Relaxed structures from a DFT study of an O vacancy holding one H in amorphous In-Ga-Zn oxide (In:Ga:Zn = 2:1:2)

They can include metastable forms and reference structures, such as a clean host or a free molecule. Learned potentials proposed many of the starting structures, and made any amorphous part.

A periodic cell (Ga14HIn28O90Zn28, charge +1), relaxed in HSE06:
161
Lattice="12.7584 0 0 0 12.7584 0 0 0 12.7584" pbc="T T T"
O 3.633 1.705 0.073
O 3.249 8.272 0.127
Zn 4.693 6.868 0.157
Zn 4.437 10.048 0.157
Zn 11.26 2.962 0.307
In 0.616 5.668 0.424
O 9.042 0.453 0.486
Ga 0.572 11.795 0.469
In 5.77 2.544 0.639
In 8.219 5.234 0.557
Zn 10.213 10.608 0.583
O 10.867 8.587 0.74
In 7.372 9.158 1.034
O 6.095 10.957 0.982
O 9.571 3.791 1.156
O 11.692 11.703 1.332
O 8.224 7.131 1.401
O 1.575 2.788 1.48
Zn 12.64 8.897 1.539
O 1.824 12.536 1.629
O 0.989 7.209 1.778
O 4.311 6.427 1.944
O 11.368 1.917 2.007
O 4.427 3.276 2.012
In 9.067 1.843 2.124
O 3.601 10.083 2.075
In 3.131 1.556 2.236
O 7.035 1.927 2.181
O 12.281 4.895 2.209
In 2.894 8.027 2.247
O 9.026 9.957 2.17
Ga 11.417 0.183 2.625
In 9.802 8.013 2.633
Zn 0.136 3.078 2.679
Ga 2.241 11.16 2.73
Zn 10.392 4.505 2.811
Ga 4.796 4.868 2.786
O 6.2 8.785 2.784
O 0.907 9.951 2.8
O 6.661 5.039 2.877
Zn 6.896 6.92 2.926
In 5.338 10.874 2.967
O 4.458 0.107 3.088
Zn 12.473 6.563 3.389
O 9.737 0.234 3.457
O 11.648 8.41 3.476
Zn 8.777 11.247 3.507
Zn 6.133 1.026 3.612
O 10.302 6.144 3.773
O 9.322 3.186 3.926
O 6.972 11.892 3.909
O 12.529 12.394 4.003
O 8.238 7.729 4.194
Zn 7.452 3.906 4.276
O 3.034 7.979 4.298
O 3.033 1.948 4.371
In 12.254 10.203 4.362
O 4.092 4.895 4.484
O 2.577 11.411 4.51
O 12.546 2.641 4.579
Zn 6.719 8.862 4.708
O 0.818 6.065 4.92
O 6.244 2.446 5.017
Zn 2.846 6.21 4.993
O 5.093 10.063 5.003
O 10.235 10.698 4.974
Ga 3.164 0.273 5.119
Ga 0.132 0.939 5.241
Ga 9.236 6.545 5.263
In 3.085 9.643 5.474
Zn 9.841 12.559 5.486
In 4.226 3.168 5.622
Zn 0.421 4.252 5.566
In 10.384 2.954 5.706
O 7.957 5.27 5.669
O 0.826 9.44 5.844
In 6.372 11.523 5.925
O 4.674 0.061 6.154
O 1.597 0.533 6.225
O 7.547 9.727 6.222
O 11.291 0.892 6.3
Zn 0.691 7.428 6.256
O 8.114 0.02 6.386
O 11.423 4.569 6.353
Zn 9.525 9.501 6.413
Zn 7.283 1.954 6.588
O 2.031 3.731 6.591
O 9.664 7.538 6.71
O 2.557 6.619 6.976
O 8.906 2.799 7.113
O 5.428 4.118 7.15
In 6.772 5.649 7.268
H 10.95 9.68 7.415
O 5.765 7.474 7.456
Zn 1.854 1.913 7.588
O 3.045 9.614 7.611
O 3.826 2.073 7.687
Ga 2.063 5.037 7.869
In 0.777 9.893 7.882
Ga 4.816 0.387 7.982
O 5.912 11.331 8.048
Ga 11.719 0.46 8.126
O 0.101 7.884 8.053
In 6.776 9.288 8.144
Zn 11.404 5.055 8.166
O 6.497 1.197 8.335
In 3.818 7.668 8.279
Zn 10.882 8.147 8.27
In 8.121 12.371 8.44
O 0.209 1.73 8.549
O 12.443 11.564 8.499
Ga 4.579 3.464 8.646
O 8.579 10.344 8.577
O 10.066 0.59 8.933
Zn 9.476 2.667 8.916
O 0.553 5.066 8.888
O 3.45 4.849 9.049
O 7.471 5.361 9.201
O 10.449 6.46 9.268
O 3.625 12.687 9.319
O 10.983 3.717 9.51
In 3.687 10.638 9.499
Zn 0.622 6.843 9.639
O 5.066 9.015 9.564
Ga 8.713 6.526 9.875
O 1.531 10.022 9.862
O 2.582 7.353 9.97
O 7.699 8.114 9.96
O 5.396 3.17 10.211
O 11.068 9.124 10.165
In 12.738 2.823 10.33
In 6.801 1.652 10.389
In 9.27 10.176 10.468
O 7.941 12.426 10.541
O 8.641 2.452 10.629
In 12.501 11.043 10.567
Zn 6.369 4.763 10.731
Zn 3.228 5.663 10.789
Ga 6.026 7.97 10.768
O 1.915 2.405 10.947
Zn 10.689 4.955 10.961
O 5.169 6.336 11.055
In 9.831 0.733 11.242
In 2.892 0.397 11.316
O 10.657 11.511 11.382
In 1.831 8.734 11.526
O 3.627 11.103 11.539
O 11.535 1.75 11.636
O 9.161 5.921 11.576
O 0.297 7.176 11.56
O 0.911 12.498 11.577
Zn 11.37 8.126 11.752
O 12.211 4.379 12.025
O 6.082 0.95 12.152
O 8.421 10.251 12.324
O 2.47 4.94 12.397
O 5.887 8.49 12.49
Ga 2.378 3.098 12.59
O 6.578 4.295 12.595
O 0.486 9.995 12.571
In 7.354 12.163 12.648

A periodic cell (Ga14HIn28O90Zn28, charge +1), relaxed in r2SCAN:
161
Lattice="12.7584 0 0 0 12.7584 0 0 0 12.7584" pbc="T T T"
O 3.679 1.754 0.088
O 3.143 8.344 0.12
Zn 4.386 10.077 0.146
Zn 4.534 6.879 0.206
Zn 11.24 2.938 0.254
In 0.598 5.641 0.336
O 9.035 0.404 0.531
In 8.346 5.378 0.46
Ga 0.575 11.865 0.459
In 5.775 2.633 0.641
Zn 10.188 10.623 0.583
O 10.819 8.611 0.704
O 9.56 3.789 1.058
O 6.093 10.984 1.136
In 7.301 9.162 1.189
O 11.689 11.703 1.344
O 1.59 2.824 1.423
Zn 12.628 8.95 1.446
O 8.202 7.173 1.527
O 1.825 12.607 1.621
O 0.917 7.219 1.706
O 11.336 1.927 1.998
O 4.141 6.485 1.977
O 6.99 1.843 2.146
In 9.03 1.872 2.091
O 4.487 3.387 2.07
O 12.337 4.829 2.097
O 3.633 10.153 2.054
In 3.153 1.667 2.252
In 2.763 8.138 2.265
O 9.022 10.002 2.277
Ga 11.383 0.192 2.621
Zn 0.159 3.04 2.636
In 9.903 8.025 2.576
Zn 10.457 4.42 2.692
Ga 2.261 11.229 2.711
Ga 4.794 5.019 2.844
O 1.036 9.88 2.775
O 6.635 5.199 3.114
O 6.266 8.768 3.148
In 5.31 10.855 3.095
O 4.365 0.145 3.221
Zn 8.529 11.497 3.242
Zn 12.506 6.554 3.261
Zn 7.143 7.011 3.294
O 9.716 0.238 3.503
O 11.715 8.458 3.453
Zn 6.076 1.095 3.649
O 10.467 6.081 3.57
O 9.313 3.19 3.853
O 6.871 12.011 3.989
O 12.537 12.409 3.967
O 3.137 8.086 4.313
In 12.343 10.236 4.323
O 3.059 2.084 4.388
Zn 7.518 3.989 4.363
O 8.68 7.78 4.394
O 12.536 2.638 4.546
O 4.015 5.027 4.516
O 2.447 11.504 4.514
O 0.751 6.151 4.88
Ga 3.219 0.346 5.039
O 6.285 2.503 5.026
Zn 2.762 6.343 4.994
O 4.894 10.229 5.119
Ga 0.158 0.931 5.23
Zn 5.966 8.571 5.163
O 10.456 10.645 5.215
Ga 9.725 6.382 5.263
Zn 9.093 9.389 5.346
Zn 0.373 4.317 5.462
In 2.918 9.733 5.531
Zn 9.829 12.443 5.52
In 10.387 2.869 5.628
In 4.303 3.313 5.599
O 8.273 5.311 5.668
O 0.796 9.463 5.895
In 6.324 11.527 6.037
O 7.383 9.677 6.072
O 4.664 0.146 6.217
O 1.65 0.63 6.207
O 11.316 4.619 6.199
H 10.662 7.251 6.22
O 11.293 0.865 6.269
Zn 0.447 7.458 6.256
O 8.114 12.736 6.422
Zn 7.314 1.931 6.582
O 1.933 3.861 6.559
O 2.39 6.806 6.938
O 5.685 7.572 6.976
O 8.938 2.772 7.084
O 5.659 4.3 7.081
In 7.068 5.87 7.258
Zn 1.797 2.083 7.499
O 3.818 2.403 7.639
O 3.067 9.707 7.693
Ga 2.031 5.182 7.817
Ga 4.687 0.774 7.943
O 8.554 7.481 7.915
O 12.531 8.018 8.002
In 0.832 9.902 7.962
Ga 11.699 0.413 8.098
Zn 11.456 4.881 8.069
In 7.097 9.071 8.106
In 3.818 7.677 8.227
O 6.054 11.106 8.164
O 6.474 1.202 8.3
Zn 10.581 8.04 8.385
O 0.248 1.631 8.538
O 12.279 11.467 8.464
In 8.141 12.273 8.478
Ga 4.735 3.778 8.565
O 8.775 10.308 8.581
O 0.533 5.152 8.829
O 10.06 0.573 8.944
Zn 9.489 2.597 8.888
O 3.567 5.174 8.876
O 3.671 0.027 9.242
O 10.518 6.206 9.217
O 7.377 5.44 9.335
In 4.23 10.749 9.325
O 11.061 3.556 9.442
O 5.179 8.802 9.474
Zn 0.398 6.93 9.583
Ga 8.723 6.643 9.735
O 2.425 7.395 9.895
O 1.342 10.013 9.943
O 5.359 3.252 10.171
O 10.797 8.863 10.196
In 6.788 1.711 10.346
In 12.75 2.647 10.364
O 7.75 8.189 10.365
O 8.659 2.462 10.621
In 9.124 10.035 10.58
In 12.441 11.07 10.597
O 7.883 12.431 10.563
Zn 3.155 5.768 10.715
Zn 6.311 4.832 10.815
Zn 10.771 4.929 10.804
O 1.986 2.386 10.89
Ga 6.012 7.977 10.913
In 9.782 0.675 11.243
O 5.078 6.369 11.156
In 2.97 0.389 11.268
O 3.914 11.168 11.385
O 10.591 11.422 11.399
O 0.123 7.144 11.542
In 1.695 8.694 11.5
O 9.446 6.163 11.586
O 0.958 12.532 11.554
O 11.538 1.602 11.692
Zn 10.966 7.729 11.757
O 12.233 4.271 11.937
O 6.084 1.032 12.133
O 2.48 4.96 12.311
Ga 2.41 3.118 12.529
O 8.339 10.297 12.461
O 6.656 4.39 12.647
O 5.787 8.532 12.634
O 0.496 10.062 12.629
In 7.272 12.191 12.684

A periodic cell (Ga14HIn28O90Zn28, charge +1), relaxed in HSE06:
161
Lattice="12.7584 0 0 0 12.7584 0 0 0 12.7584" pbc="T T T"
O 3.687 1.744 0.079
O 3.13 8.366 0.13
Zn 4.378 10.094 0.147
Zn 11.232 2.926 0.248
Zn 4.534 6.922 0.224
In 0.592 5.634 0.336
In 8.364 5.377 0.442
O 9.021 0.42 0.525
Ga 0.587 11.852 0.478
Zn 10.197 10.609 0.569
In 5.807 2.646 0.653
O 10.818 8.607 0.707
O 9.558 3.794 1.063
O 6.105 10.998 1.137
In 7.301 9.174 1.178
O 11.686 11.715 1.331
O 1.614 2.797 1.439
O 8.205 7.173 1.501
Zn 12.63 8.943 1.458
O 1.829 12.595 1.635
O 0.922 7.212 1.704
O 11.33 1.922 1.998
O 4.489 3.396 2.038
O 4.129 6.492 1.985
In 9.036 1.879 2.092
O 12.348 4.824 2.097
O 3.635 10.153 2.065
In 3.183 1.661 2.247
O 7.006 1.872 2.167
In 2.755 8.142 2.273
O 9.009 9.998 2.263
Ga 11.377 0.186 2.617
Zn 0.167 3.03 2.627
In 9.895 8.034 2.569
Zn 10.467 4.42 2.692
Ga 2.266 11.226 2.727
Ga 4.778 5.018 2.84
O 1.032 9.891 2.792
O 6.611 5.202 3.13
O 6.266 8.773 3.138
In 5.312 10.855 3.091
O 4.377 0.144 3.206
Zn 8.521 11.505 3.216
Zn 12.507 6.554 3.266
Zn 7.139 7.012 3.252
O 11.705 8.465 3.44
O 9.712 0.234 3.494
O 10.457 6.091 3.556
Zn 6.087 1.092 3.654
O 9.325 3.192 3.858
O 6.867 11.998 3.993
O 12.518 12.398 3.969
O 3.105 8.104 4.319
In 12.338 10.226 4.33
O 3.117 2.082 4.386
Zn 7.52 3.994 4.366
O 8.671 7.783 4.372
O 12.545 2.631 4.54
O 3.993 5.01 4.505
O 2.467 11.513 4.522
O 0.755 6.155 4.887
Ga 3.235 0.354 5.044
O 6.299 2.5 5.042
Zn 2.771 6.351 4.999
O 4.892 10.233 5.115
Ga 0.153 0.925 5.217
Ga 9.697 6.387 5.239
Zn 5.972 8.588 5.164
O 10.455 10.63 5.21
Zn 9.094 9.37 5.364
Zn 0.38 4.315 5.465
In 2.918 9.747 5.538
Zn 9.838 12.432 5.52
In 10.397 2.871 5.621
In 4.333 3.318 5.595
O 8.255 5.326 5.679
O 0.8 9.485 5.904
In 6.325 11.519 6.037
O 7.382 9.678 6.081
O 4.672 0.134 6.225
O 1.653 0.649 6.182
O 11.326 4.598 6.196
H 10.633 7.25 6.208
O 11.299 0.863 6.265
Zn 0.469 7.471 6.257
O 8.115 12.71 6.432
Zn 7.338 1.903 6.585
O 1.924 3.866 6.579
O 2.411 6.811 6.95
O 5.675 7.584 6.992
O 8.962 2.749 7.07
O 5.636 4.334 7.077
In 7.054 5.885 7.266
Zn 1.797 2.085 7.488
O 3.835 2.403 7.622
O 3.051 9.728 7.705
Ga 2.037 5.19 7.824
Ga 4.699 0.78 7.942
O 8.528 7.488 7.92
O 12.524 8.031 7.992
In 0.817 9.907 7.967
Ga 11.704 0.417 8.092
Zn 11.47 4.872 8.064
In 7.088 9.073 8.106
In 3.806 7.712 8.235
O 6.045 11.099 8.157
O 6.483 1.193 8.31
Zn 10.576 8 8.379
O 0.259 1.616 8.549
O 12.303 11.483 8.474
In 8.139 12.271 8.486
Ga 4.73 3.781 8.556
O 8.738 10.314 8.605
O 0.531 5.195 8.811
O 10.064 0.555 8.936
Zn 9.517 2.581 8.879
O 3.549 5.148 8.899
O 10.479 6.17 9.193
O 3.693 0.037 9.251
O 7.356 5.459 9.333
In 4.254 10.769 9.325
O 11.092 3.536 9.433
O 5.17 8.815 9.479
Zn 0.417 6.958 9.578
Ga 8.711 6.645 9.738
O 2.437 7.406 9.907
O 1.269 9.963 9.955
O 5.38 3.251 10.147
O 10.723 8.793 10.193
In 6.799 1.72 10.347
In 12.745 2.616 10.377
O 7.732 8.178 10.374
O 8.67 2.442 10.602
In 9.118 10.013 10.582
In 12.46 11.119 10.602
O 7.875 12.446 10.562
Zn 3.154 5.77 10.726
Zn 6.293 4.838 10.816
Zn 10.783 4.92 10.78
O 1.967 2.372 10.915
Ga 5.998 7.981 10.912
In 9.774 0.661 11.238
O 5.071 6.378 11.179
In 2.974 0.394 11.269
O 3.912 11.181 11.372
O 10.595 11.405 11.37
O 0.125 7.137 11.549
In 1.677 8.689 11.52
O 9.45 6.145 11.577
O 0.977 12.522 11.574
O 11.521 1.587 11.683
Zn 10.959 7.712 11.766
O 12.225 4.264 11.944
O 6.119 1.063 12.145
O 2.455 4.946 12.314
Ga 2.414 3.107 12.543
O 8.336 10.309 12.45
O 6.685 4.386 12.64
O 5.784 8.554 12.629
O 0.503 10.062 12.647
In 7.274 12.199 12.676

A periodic cell (Ga14HIn28O90Zn28, charge +1), relaxed in r2SCAN:
161
Lattice="12.7584 0 0 0 12.7584 0 0 0 12.7584" pbc="T T T"
O 3.631 1.692 0.087
Zn 11.215 2.947 0.21
Zn 4.53 6.866 0.178
O 3.171 8.333 0.154
Zn 4.435 10.069 0.18
In 8.39 5.387 0.358
In 0.578 5.642 0.354
O 9.034 0.473 0.52
Zn 10.226 10.599 0.61
Ga 0.611 11.76 0.57
In 5.771 2.675 0.657
O 10.749 8.567 0.722
O 9.548 3.787 1.012
In 7.421 9.169 1.075
O 6.123 10.962 1.079
Zn 12.579 8.85 1.426
O 1.533 2.734 1.466
O 8.156 7.114 1.525
O 11.709 11.655 1.463
O 0.95 7.184 1.741
O 1.901 12.508 1.69
O 11.335 1.988 1.974
O 4.308 3.346 1.952
In 8.988 1.877 2.105
O 12.326 4.864 2.14
O 4.351 6.568 2.051
O 3.727 10.072 2.142
In 3.118 1.545 2.243
O 6.943 1.957 2.231
In 2.75 8.14 2.278
O 9.04 9.985 2.267
Ga 11.372 0.271 2.612
Zn 10.424 4.439 2.629
Zn 0.126 3.071 2.67
Zn 6.48 6.87 2.683
In 9.799 8.028 2.712
O 1.044 9.913 2.688
Ga 4.611 4.886 2.828
Ga 2.374 11.16 2.808
O 6.452 5.038 3.023
O 6.442 8.744 2.978
In 5.451 10.855 3.057
O 4.379 0.046 3.255
Zn 12.469 6.584 3.289
O 11.716 8.471 3.369
O 9.729 0.315 3.509
O 10.37 6.087 3.546
Zn 8.789 11.322 3.555
Zn 6.107 1.013 3.674
O 9.27 3.246 3.831
O 12.591 12.535 3.933
O 6.999 11.979 3.992
In 12.249 10.363 4.072
Zn 7.394 3.912 4.273
O 3.031 1.974 4.388
O 2.848 8.075 4.359
O 3.818 4.907 4.473
O 12.408 2.735 4.645
O 2.524 11.319 4.643
O 8.978 7.898 4.798
Zn 7.1 8.741 4.761
O 0.665 6.186 4.949
Zn 2.725 6.305 5.047
O 5.267 10.039 5.028
O 10.315 10.744 4.99
Ga 3.183 0.254 5.09
O 6.213 2.438 5.054
Ga 9.56 6.148 5.224
Ga 0.113 0.991 5.276
Zn 0.273 4.394 5.488
In 10.319 2.946 5.614
In 4.244 3.237 5.609
O 8.01 5.263 5.587
In 3.367 9.624 5.561
Zn 9.821 12.539 5.573
O 0.238 9.594 5.968
In 6.403 11.504 6.046
O 10.967 4.97 6.11
O 1.606 0.586 6.22
Zn 9.605 9.269 6.195
O 7.691 9.804 6.199
O 4.629 -0.001 6.252
O 11.278 0.9 6.323
H 12.081 9.487 6.328
Zn 0.551 7.458 6.369
O 8.106 0.047 6.465
Zn 7.28 1.96 6.621
O 1.807 3.824 6.572
O 2.421 6.74 6.982
O 8.912 2.83 7.087
O 5.527 4.257 7.097
In 6.938 5.825 7.287
O 5.62 7.514 7.343
Zn 1.768 2.037 7.522
O 3.761 2.318 7.627
O 3.078 9.676 7.629
Ga 1.979 5.125 7.845
O 8.44 7.378 7.766
Ga 4.658 0.695 7.953
Zn 11.334 5.076 8.015
In 0.998 10.036 8.023
O 0.042 8.101 8.112
In 7.04 9.03 8.111
Ga 11.688 0.421 8.157
O 6.048 11.067 8.189
O 6.421 1.192 8.318
In 3.795 7.639 8.367
Zn 10.811 8.35 8.377
O 0.202 1.687 8.546
O 12.334 11.493 8.534
In 8.113 12.255 8.497
Ga 4.652 3.688 8.597
O 8.806 10.289 8.579
O 0.435 5.157 8.791
Zn 9.452 2.638 8.9
O 10.031 0.589 8.951
O 3.437 5.013 8.967
O 10.59 6.482 9.186
O 3.608 0.005 9.266
O 7.481 5.353 9.332
O 10.985 3.707 9.36
In 4.217 10.772 9.462
Ga 8.736 6.698 9.576
Zn 0.414 6.898 9.649
O 5.032 8.871 9.66
O 2.423 7.317 9.977
O 1.562 10.131 10.006
O 5.346 3.243 10.195
In 12.723 2.804 10.304
O 7.731 8.22 10.251
O 11.019 9.059 10.254
In 6.77 1.705 10.364
O 8.635 2.48 10.626
In 9.209 10.089 10.564
O 7.867 12.448 10.57
In 12.461 11.004 10.663
Zn 6.358 4.819 10.783
Zn 10.757 5.03 10.761
Zn 3.159 5.671 10.782
O 1.923 2.42 10.924
Ga 6.023 7.968 10.912
O 5.085 6.343 11.126
In 9.787 0.71 11.238
In 2.887 0.379 11.307
O 9.456 6.254 11.517
In 1.736 8.692 11.51
O 3.945 11.243 11.503
O 10.614 11.489 11.459
O 11.526 1.697 11.59
O 0.138 7.159 11.588
Zn 10.974 7.77 11.748
O 0.916 12.494 11.678
O 12.192 4.339 11.916
O 6.114 1.074 12.186
O 2.488 4.938 12.419
O 8.39 10.333 12.416
Ga 2.375 3.079 12.591
O 6.643 4.429 12.645
O 0.464 9.995 12.635
O 5.834 8.474 12.653
In 7.297 12.218 12.691

A periodic cell (Ga14HIn28O90Zn28, charge +1), relaxed in HSE06:
161
Lattice="12.7584 0 0 0 12.7584 0 0 0 12.7584" pbc="T T T"
O 3.602 1.65 0.069
Zn 11.209 2.949 0.209
Zn 4.528 6.913 0.182
O 3.158 8.358 0.167
Zn 4.427 10.089 0.186
In 8.439 5.406 0.344
In 0.586 5.632 0.357
O 9.012 0.492 0.521
Zn 10.221 10.588 0.6
Ga 0.603 11.757 0.567
In 5.86 2.733 0.708
O 10.748 8.565 0.71
O 9.555 3.797 1.024
In 7.41 9.186 1.069
O 6.12 10.981 1.078
Zn 12.575 8.847 1.436
O 11.7 11.668 1.444
O 1.564 2.72 1.486
O 8.152 7.119 1.505
O 0.959 7.179 1.741
O 1.887 12.493 1.697
O 4.32 3.355 1.904
O 11.344 1.978 1.975
O 4.335 6.569 2.046
In 9.015 1.881 2.113
O 12.345 4.858 2.144
In 3.153 1.526 2.213
O 9.028 9.976 2.245
O 3.716 10.078 2.155
O 6.988 2.027 2.298
In 2.746 8.145 2.287
Ga 11.372 0.26 2.615
Zn 10.444 4.439 2.637
Zn 0.139 3.058 2.662
Zn 6.476 6.872 2.654
In 9.79 8.03 2.698
O 1.029 9.908 2.731
Ga 4.591 4.885 2.819
Ga 2.353 11.153 2.817
O 6.42 5.049 3.045
O 6.44 8.752 2.963
In 5.445 10.867 3.051
O 4.41 0.057 3.22
Zn 12.473 6.588 3.298
O 11.7 8.472 3.35
O 9.729 0.324 3.499
O 10.366 6.094 3.537
Zn 8.801 11.319 3.539
Zn 6.125 1.016 3.687
O 9.292 3.252 3.838
O 12.576 12.517 3.94
O 7.004 11.97 3.988
In 12.228 10.342 4.098
Zn 7.396 3.912 4.264
O 3.091 1.971 4.369
O 2.872 8.081 4.363
O 3.79 4.883 4.456
O 2.561 11.333 4.64
O 12.4 2.727 4.654
Zn 7.12 8.762 4.743
O 8.95 7.885 4.752
O 10.291 10.749 4.938
O 0.673 6.191 4.958
O 5.27 10.051 5.016
Ga 3.2 0.268 5.089
O 6.227 2.439 5.081
Zn 2.74 6.31 5.057
Ga 9.536 6.147 5.204
Ga 0.096 0.978 5.272
Zn 0.271 4.396 5.492
In 10.328 2.955 5.609
In 4.266 3.238 5.602
O 8.001 5.257 5.603
In 3.38 9.636 5.553
Zn 9.819 12.519 5.588
O 0.231 9.604 5.985
In 6.418 11.492 6.037
O 10.957 4.962 6.097
O 4.649 0.002 6.239
O 1.61 0.608 6.187
Zn 9.657 9.221 6.196
O 7.707 9.802 6.202
O 11.279 0.882 6.329
Zn 0.568 7.462 6.385
H 12.081 9.457 6.355
O 8.103 0.022 6.491
Zn 7.301 1.935 6.635
O 1.787 3.821 6.585
O 2.45 6.727 6.992
O 8.944 2.791 7.077
O 5.472 4.29 7.1
In 6.891 5.831 7.285
O 5.571 7.526 7.346
Zn 1.762 2.034 7.513
O 3.771 2.301 7.608
O 3.062 9.688 7.61
Ga 1.979 5.124 7.847
O 8.33 7.352 7.761
Ga 4.672 0.683 7.942
Zn 11.325 5.099 8.006
In 1 10.045 8.036
O 0.118 8.111 8.133
In 7.024 9.028 8.086
Ga 11.683 0.411 8.163
O 6.013 11.087 8.163
O 6.421 1.198 8.338
Zn 10.86 8.365 8.308
In 3.772 7.69 8.367
O 12.355 11.501 8.548
In 8.081 12.263 8.528
O 0.198 1.672 8.552
Ga 4.629 3.669 8.596
O 8.682 10.307 8.663
O 0.419 5.21 8.751
Zn 9.477 2.627 8.9
O 10.025 0.566 8.957
O 3.383 4.938 9.005
O 10.552 6.496 9.157
O 3.623 0.003 9.264
O 11.013 3.704 9.346
O 7.471 5.334 9.325
Ga 8.714 6.69 9.533
In 4.282 10.8 9.476
Zn 0.458 6.914 9.652
O 5.061 8.892 9.653
O 2.465 7.327 9.998
O 1.515 10.103 10.025
O 5.355 3.248 10.182
O 11.026 9.054 10.244
In 12.703 2.762 10.317
O 7.751 8.175 10.294
In 6.768 1.728 10.388
O 8.64 2.469 10.611
In 9.209 10.029 10.58
O 7.811 12.502 10.586
Zn 10.785 5.034 10.734
In 12.435 10.982 10.665
Zn 6.351 4.826 10.783
Zn 3.172 5.662 10.791
O 1.889 2.396 10.938
Ga 6.032 7.971 10.91
O 5.09 6.355 11.142
In 9.764 0.697 11.238
In 2.856 0.367 11.296
O 10.589 11.476 11.442
O 9.504 6.239 11.525
In 1.729 8.693 11.525
O 3.945 11.253 11.491
O 11.49 1.691 11.59
O 0.16 7.15 11.595
Zn 10.988 7.76 11.736
O 0.901 12.468 11.67
O 12.2 4.33 11.919
O 6.153 1.144 12.243
O 2.47 4.914 12.416
O 8.365 10.347 12.403
Ga 2.376 3.055 12.594
O 6.699 4.455 12.643
O 5.83 8.499 12.642
O 0.467 9.99 12.655
In 7.286 12.235 12.691
